Relaxed point defects in NaSr15Ir8Ta8O48 (P1)

Each is one defect in a periodic cell, named by the atoms that it adds and removes. Nearby atoms may have rearranged, and its site needn't be the most stable one. Unless it was free, the lattice is the bulk crystal's, which may come from another functional.

One O vacancy (Ir8NaO47Sr15Ta8, net moment 0.9 μB), relaxed in r2SCAN:
79
Lattice="0.007 11.2089 -0.0013 5.6392 -5.5995 -7.9435 -5.6387 5.6023 -7.9441" pbc="T T T"
Sr 0.035 0.042 -13.917
O 0.324 2.71 -13.858
Sr 0.028 5.651 -13.944
O 0.34 8.369 -13.856
O -1.269 4.244 -12.198
O -1.454 7.099 -12.169
O -1.444 1.469 -12.099
O -1.259 9.869 -12.145
Ta 0.023 2.773 -11.905
Ta 0.022 8.388 -11.904
Ir -2.806 11.181 -11.915
O 1.501 4.065 -11.726
O 1.319 6.918 -11.681
Ir 2.85 -0.023 -11.589
O 1.333 1.307 -11.577
O 1.503 9.692 -11.597
O -0.309 2.87 -9.967
O -0.324 8.393 -9.963
Sr 2.848 2.783 -9.924
Sr 0.005 5.519 -9.919
O -2.522 5.589 -9.94
O 3.141 5.567 -9.891
Sr -2.857 8.319 -9.927
Sr 2.862 8.267 -9.931
Sr -0.019 11.105 -9.881
O -2.545 11.161 -9.892
Sr -2.84 13.893 -9.921
O 1.374 1.275 -8.265
O 1.568 -1.511 -8.234
O -4.089 4.078 -8.179
O -4.306 6.862 -8.19
O 1.339 6.85 -8.182
O -4.309 12.436 -8.159
O 1.559 4.093 -8.129
O -4.071 9.684 -8.114
Ir 0.006 2.787 -7.96
Ir 0.01 8.382 -7.953
Ta 2.755 -0.018 -7.858
O 4.083 1.443 -7.852
Ta -2.812 5.581 -7.945
Ta 2.829 5.586 -7.936
Ir -5.632 8.384 -7.943
Ta -2.772 11.183 -7.913
Ir -5.625 13.978 -7.945
O 4.286 -1.269 -7.844
O -1.559 12.712 -7.8
O -1.311 4.309 -7.73
O 4.319 4.309 -7.709
O -1.529 7.075 -7.748
O 4.095 7.086 -7.742
O -1.302 9.919 -7.718
O -3.128 5.559 -6.075
O 2.485 -0.029 -6.014
O 2.53 5.594 -5.987
O -3.106 11.198 -5.979
O 0.242 2.815 -5.923
Sr -2.764 2.88 -5.95
Sr 2.818 2.878 -5.943
Sr -0.047 5.627 -5.912
O 0.263 8.256 -5.92
Sr -2.763 8.425 -5.944
Sr 2.816 8.406 -5.922
Na -0.116 11.257 -5.916
O -1.289 9.839 -4.19
O -1.488 1.503 -4.141
Ir 2.835 -0.027 -3.994
Ta 0.013 2.738 -3.98
O -1.31 4.269 -4.033
O -1.489 7.066 -4.016
Ta 0.015 8.405 -3.975
Ir -2.799 11.182 -3.97
O 1.324 1.315 -3.753
O 1.479 4.074 -3.793
O 1.52 9.645 -3.781
O 1.293 6.893 -3.75
O -0.238 2.786 -2.011
Sr 0.052 5.495 -1.975
O -0.242 8.445 -2.011
Sr 0.056 11.111 -2.003
